Relaxed surfaces of ZrMgSr2Cu2Se6 (P21/c)

Miller indices refer to the conventional cell with roughly a = 7.0 Å, b = 10.3 Å, c = 8.0 Å, beta = 106.6°. A slab's termination, or an adsorbate's site, needn't be the most stable one. Unless it was free, the lattice is the bulk crystal's, which may come from another functional.

A (10-1) slab (8 Cu, 4 Mg, 24 Se, 8 Sr and 4 Zr atoms), relaxed in r2SCAN:
48
Lattice="9.0141 0 0 0 10.1602 0 0 0 26.8222" pbc="T T F"
Cu 1.485 7.588 8.227
Se 8.175 7.735 8.154
Sr 5.094 7.636 8.389
Se 2.708 5.639 8.591
Se 2.577 9.613 8.662
Se 6.371 0.586 9.119
Se 6.418 4.609 9.249
Mg 0.162 5.102 9.226
Zr 0.003 10.056 9.236
Se 0.749 2.502 9.36
Sr 3.931 2.62 9.516
Cu 7.405 2.562 10.07
Cu 8.044 7.572 10.587
Sr 2.549 7.532 11.255
Se 5.642 7.639 11.323
Se 0.007 9.512 11.725
Mg 6.256 0.033 11.807
Se 0.009 5.696 11.799
Zr 6.331 5.036 11.9
Se 3.718 4.488 12.134
Se 3.641 0.582 12.19
Sr 1.205 2.539 12.473
Se 7.129 2.513 12.521
Cu 4.76 2.532 13.065
Cu 5.287 7.612 13.758
Se 2.918 7.593 14.302
Sr 8.842 7.619 14.349
Se 6.407 5.662 14.632
Se 6.33 9.568 14.688
Zr 3.717 10.117 14.922
Se 1.024 0.616 15.023
Mg 3.792 5.113 15.015
Se 1.026 4.432 15.098
Se 4.405 2.559 15.499
Sr 7.499 2.452 15.567
Cu 2.004 2.492 16.235
Cu 2.643 7.642 16.753
Sr 6.117 7.7 17.306
Se 0.285 7.582 17.462
Mg 0.872 0.021 17.597
Zr 1.03 4.976 17.586
Se 3.63 9.689 17.573
Se 3.676 5.667 17.703
Se 7.339 0.559 18.232
Se 7.47 4.533 18.161
Sr 4.954 2.556 18.433
Cu 8.563 2.508 18.596
Se 1.872 2.655 18.668

A (120) slab (12 Cu, 6 Mg, 36 Se, 12 Sr and 6 Zr atoms), relaxed in r2SCAN:
72
Lattice="7.9957 0 0 -4.0003 16.8624 0 0 0 28.0357" pbc="T T F"
Cu -2.031 12.695 8.081
Cu 2.035 12.687 8.079
Se 4.002 11.398 8.176
Se 0.001 11.512 8.356
Se -1.985 15.037 8.407
Se 1.999 15.028 8.409
Se 3.94 7.132 9.287
Se 0.07 7.157 9.287
Zr 0.009 13.912 9.657
Mg 3.997 13.754 9.781
Se 3.938 3.55 9.941
Se 0.065 3.554 9.881
Mg 6.003 5.372 9.994
Sr -2.019 9.824 9.958
Sr 2.022 9.801 9.952
Zr 1.994 5.464 10.082
Sr 2.005 1.148 10.21
Sr 5.995 1.248 10.306
Se 3.986 16.113 11.412
Se -1.97 12.722 11.45
Se 1.964 12.704 11.465
Se 0.008 16.118 11.454
Cu 0.009 7.187 11.687
Cu 3.99 7.183 11.687
Cu -2.039 15.014 12.231
Cu 2.037 14.993 12.252
Se -0.028 9.478 12.464
Se 4.021 9.482 12.458
Se 1.999 6.012 12.602
Se 5.996 6.041 12.601
Se 1.947 1.833 13.359
Se 6.047 1.848 13.374
Sr 4.009 12.633 13.773
Sr -0.016 12.687 13.822
Zr 0 0 14.018
Mg 3.998 0 14.018
Zr -2 8.431 14.018
Mg 1.998 8.431 14.018
Sr 4.011 4.176 14.214
Sr -0.014 4.23 14.263
Se -2.052 15.015 14.661
Se 2.048 15.029 14.676
Se -2.001 10.822 15.435
Se 1.996 10.851 15.434
Se -0.025 7.381 15.578
Se 4.024 7.384 15.572
Cu 6.035 1.848 15.805
Cu 1.959 1.869 15.784
Cu 0.005 9.679 16.349
Cu 3.986 9.676 16.349
Se 0.009 0.749 16.624
Se 3.987 0.745 16.582
Se 5.965 4.14 16.585
Se 2.032 4.159 16.57
Sr -2 15.614 17.73
Sr 1.99 15.714 17.825
Zr 2.001 11.399 17.954
Mg -2.007 11.49 18.042
Sr 6.014 7.038 18.077
Sr 1.973 7.062 18.083
Se 0.057 13.313 18.094
Se 3.931 13.309 18.155
Mg -0.002 3.108 18.255
Zr 3.986 2.95 18.379
Se 0.056 9.731 18.748
Se 3.926 9.705 18.748
Se 1.996 1.834 19.627
Se 5.981 1.825 19.629
Se 3.994 5.351 19.679
Se -0.006 5.464 19.859
Cu 1.96 4.175 19.956
Cu 6.027 4.167 19.955

A (101) slab (12 Cu, 6 Mg, 36 Se, 12 Sr and 6 Zr atoms), relaxed in r2SCAN:
72
Lattice="10.1602 0 0 0 12.0477 0 0 0 28.2504" pbc="T T F"
Se 7.692 11.459 7.7
Se 0.543 9.575 8.143
Se 4.595 9.524 8.223
Cu 7.582 1.653 8.263
Sr 2.506 7.424 8.333
Mg 5.127 0.108 8.836
Zr 9.987 0.017 8.869
Se 9.591 2.67 8.924
Se 5.605 2.764 8.886
Se 2.493 0.701 9.203
Sr 7.561 5.114 9.228
Cu 2.551 10.371 9.207
Se 7.642 8.183 9.833
Cu 7.593 10.66 9.985
Sr 2.665 3.541 10.236
Se 0.584 5.996 10.297
Se 4.515 6.123 10.261
Zr 5.203 8.785 10.714
Mg 10.122 8.761 10.705
Se 5.691 11.366 11.332
Se 9.518 11.442 11.317
Sr 7.504 1.915 11.402
Cu 2.519 6.806 11.537
Se 2.532 9.269 11.499
Cu 7.608 7.396 12.106
Se 7.62 4.885 12.197
Sr 2.533 0.21 12.342
Se 0.603 2.792 12.562
Se 4.525 2.722 12.679
Zr 0.022 5.419 12.988
Mg 5.125 5.443 13.049
Se 9.583 8.025 13.381
Se 5.676 8.088 13.382
Sr 7.619 10.573 13.693
Cu 2.536 3.525 13.783
Se 2.576 5.973 13.788
Se 7.657 1.542 14.463
Cu 7.616 3.989 14.468
Sr 2.539 8.989 14.557
Se 0.596 11.474 14.868
Se 4.503 11.537 14.869
Mg 0.045 2.072 15.201
Zr 5.102 2.095 15.262
Se 9.605 4.793 15.572
Se 5.683 4.723 15.689
Sr 7.613 7.304 15.908
Cu 2.528 0.118 16.145
Se 2.54 2.629 16.053
Cu 7.599 0.708 16.713
Sr 2.424 5.6 16.848
Se 7.612 10.293 16.751
Se 4.438 8.121 16.933
Se 0.611 8.196 16.919
Zr 0.123 10.777 17.537
Mg 5.042 10.801 17.545
Se 9.596 1.391 17.989
Se 5.664 1.518 17.953
Sr 7.746 3.974 18.014
Cu 2.513 8.902 18.265
Se 2.562 11.379 18.418
Sr 2.481 2.401 19.023
Se 7.573 6.813 19.047
Cu 7.631 9.191 19.043
Se 4.511 4.845 19.327
Se 0.525 4.751 19.364
Mg 0.047 7.406 19.415
Zr 4.907 7.498 19.382
Sr 7.586 0.091 19.918
Cu 2.502 5.862 19.987
Se 9.675 10.038 20.027
Se 5.623 9.987 20.107
Se 2.612 8.103 20.551

A (12-1) slab (12 Cu, 6 Mg, 36 Se, 12 Sr and 6 Zr atoms), relaxed in r2SCAN with the first 29 atoms held:
72
Lattice="9.0141 0 0 1.6266 15.6758 0 0 0 28.0614" pbc="T T F"
Se 2.664 4.729 11.75
Sr 2.827 7.901 11.656
Cu 6.36 7.526 11.941
Cu 3.247 14.971 12.275
Se 5.363 2.138 12.418
Se 9.882 14.537 12.624
Sr 6.78 14.63 12.599
Se 5.324 9.537 12.794
Mg 2.66 2.273 13.073
Zr 7.981 10.111 13.073
Se 1.623 10.684 13.352
Sr 9.181 5.591 13.547
Se 6.079 5.684 13.522
Se 8.972 2.408 13.728
Cu 3.7 5.25 13.871
Cu 9.601 12.695 14.205
Se 4.283 15.492 14.397
Sr 4.12 12.321 14.491
Se 7.222 12.281 14.578
Se 2.618 7.213 14.77
Zr 0 0 15.008
Mg 5.32 7.838 15.008
Se 8.023 8.463 15.245
Se 3.419 3.395 15.437
Sr 6.521 3.355 15.524
Se 6.358 0.184 15.618
Cu 1.039 2.981 15.81
Cu 6.941 10.426 16.144
Se 1.669 13.268 16.287
Se 5.14 12.601 7.622
Se 7.688 9.105 7.922
Sr 8.249 12.236 8.032
Cu 2.996 12.045 8.418
Se 1.711 14.008 8.813
Mg 7.547 6.958 9.323
Zr 4.391 14.407 9.412
Se 6.954 15.207 9.425
Se 2.277 10.114 9.538
Sr 5.375 10.195 9.639
Se 5.04 6.919 9.914
Cu 8.882 9.678 9.931
Se 7.562 4.323 9.991
Se 1.874 1.058 10.556
Cu 4.189 1.189 10.595
Sr 7.836 1.261 10.61
Se 7.926 11.72 10.964
Mg 1.633 12.251 11.028
Zr 5.329 4.657 11.304
Se 4.359 12.919 11.492
Se 8.728 7.882 11.573
Sr 1.53 9.853 16.284
Se 9.001 5.065 16.575
Se 4.599 10.094 16.587
Mg 8.027 13.373 16.856
Zr 2.644 5.612 17.038
Se 5.303 6.276 17.241
Sr 3.84 0.981 17.426
Cu 7.548 1.01 17.425
Se 0.814 1.166 17.437
Se 8.304 10.883 18.141
Se 5.802 13.67 18.343
Cu 4.365 8.305 18.353
Sr 7.874 7.687 18.456
Se 1.974 7.8 18.533
Zr 5.832 11.108 18.64
Se 6.276 2.514 18.666
Mg 8.76 3.537 18.748
Se 2.639 3.929 19.125
Cu 1.324 5.817 19.619
Sr 5.347 4.993 19.998
Se 5.525 9.175 20.255
Se 8.22 5.421 20.525

A (010) slab (8 Cu, 4 Mg, 24 Se, 8 Sr and 4 Zr atoms), relaxed in r2SCAN:
48
Lattice="7.0192 0 0 -2.2756 7.6651 0 0 0 35.7769" pbc="T T F"
Se 3.734 7.251 7.559
Cu -0.016 1.524 7.953
Sr 3.397 0.887 8.283
Se 1.178 2.583 9.506
Se -0.02 6.254 9.651
Zr 4.739 7.443 10.136
Mg -0.948 3.915 10.419
Se 4.819 1.508 10.826
Se 3.576 5.197 10.778
Se 0.934 0.332 12.722
Cu 4.887 5.692 12.736
Sr 1.516 6.776 12.668
Sr 2.659 2.903 12.769
Cu 6.088 1.918 12.877
Se -0.138 4.199 12.883
Se 4.648 1.459 14.745
Se 3.557 5.236 14.71
Mg 6.986 0.029 15.284
Zr 5.811 3.861 15.394
Se 1.093 2.492 15.935
Se -0.019 6.26 15.934
Sr 3.135 0.981 17.86
Cu -0.251 2.064 17.889
Se 4.843 3.575 17.922
Sr 1.997 4.813 17.917
Cu -1.389 5.896 17.888
Se 3.706 7.407 17.855
Se 1.119 2.428 19.843
Se -0.045 6.325 19.842
Zr 6.949 0.029 20.383
Mg 5.848 3.862 20.493
Se 3.51 5.292 21.032
Se 4.695 1.404 21.067
Se 1 0.366 22.893
Cu 4.95 5.751 22.9
Cu 6.025 1.86 23.041
Sr 1.521 6.736 23.008
Sr 2.653 2.943 23.109
Se -0.204 4.165 23.055
Se 4.714 1.365 24.999
Se 3.681 5.341 24.951
Mg 0.19 0.083 25.358
Zr 5.877 3.611 25.641
Se 1.118 2.422 26.126
Se 0.04 6.416 26.271
Sr 2.259 4.72 27.494
Cu -1.154 5.357 27.824
Se 4.872 3.419 28.218

A (10-1) slab (12 Cu, 6 Mg, 36 Se, 12 Sr and 6 Zr atoms), relaxed in r2SCAN with the first 30 atoms held:
72
Lattice="9.0141 0 0 0 10.1602 0 0 0 32.7909" pbc="T T F"
Se 7.112 2.527 12.597
Sr 1.2 2.568 12.683
Cu 4.733 2.543 13.154
Cu 5.315 7.623 13.669
Sr 8.847 7.648 14.139
Se 2.935 7.607 14.226
Se 6.397 5.666 14.581
Se 6.35 9.576 14.647
Zr 3.694 0 14.903
Mg 3.694 5.08 14.903
Se 1.038 0.584 15.159
Se 0.991 4.494 15.225
Se 4.452 2.553 15.581
Sr 7.554 2.512 15.668
Cu 2.073 2.537 16.138
Cu 2.654 7.617 16.653
Sr 6.187 7.592 17.123
Se 0.275 7.633 17.21
Se 3.69 5.664 17.632
Se 3.736 9.574 17.566
Mg 1.034 0 17.888
Zr 1.034 5.08 17.888
Se 7.392 4.496 18.143
Se 7.345 0.586 18.209
Se 1.792 2.527 18.565
Sr 4.894 2.568 18.652
Cu 8.427 2.543 19.122
Cu 9.008 7.623 19.637
Sr 3.527 7.648 20.108
Se 6.629 7.607 20.194
Se 8.176 7.76 8.13
Cu 1.485 7.61 8.2
Sr 5.092 7.644 8.348
Se 2.699 5.645 8.544
Se 2.581 9.637 8.633
Se 6.369 0.598 9.155
Se 6.41 4.591 9.241
Mg 0.156 5.096 9.195
Zr 0.003 10.091 9.225
Se 0.737 2.516 9.465
Sr 3.892 2.606 9.542
Cu 7.374 2.571 10.147
Cu 8.058 7.591 10.561
Sr 2.565 7.518 11.2
Se 5.654 7.645 11.269
Se 0.014 5.689 11.748
Se 0.036 9.533 11.7
Mg 6.266 0.041 11.857
Zr 6.334 5.033 11.887
Se 3.706 4.479 12.133
Se 3.628 0.607 12.222
Se 1.1 5.687 20.569
Se 1.022 9.559 20.658
Mg 7.475 5.121 20.934
Zr 7.407 10.113 20.904
Se 4.713 0.609 21.043
Se 4.691 4.453 21.091
Se 8.088 2.565 21.521
Sr 2.163 2.438 21.591
Cu 5.683 2.511 22.23
Cu 6.368 7.651 22.644
Sr 0.835 7.686 23.248
Se 3.99 7.596 23.326
Mg 4.571 0.016 23.596
Zr 4.724 5.011 23.566
Se 7.372 5.679 23.636
Se 7.332 9.671 23.55
Se 2.028 0.565 24.247
Se 2.146 4.557 24.158
Sr 8.649 2.564 24.443
Cu 3.242 2.529 24.591
Se 5.566 2.68 24.661
